Relaxed crystal structures

Hf32C31 (Pm-3m), no spin, relaxed in r2SCAN:
{"group": "Pm-3m", "cell": {"a": 9.281}, "sites": [["Hf", "6e", 0.2589, 0, 0], ["Hf", "6f", 0.2503, 0.5, 0.5], ["Hf", "12h", 0.2516, 0.5, 0], ["Hf", "8g", 0.2497, 0.2497, 0.2497], ["C", "1b", 0.5, 0.5, 0.5], ["C", "3c", 0, 0.5, 0.5], ["C", "3d", 0.5, 0, 0], ["C", "12i", 0, 0.2489, 0.2489], ["C", "12j", 0.5, 0.2499, 0.2499]]}
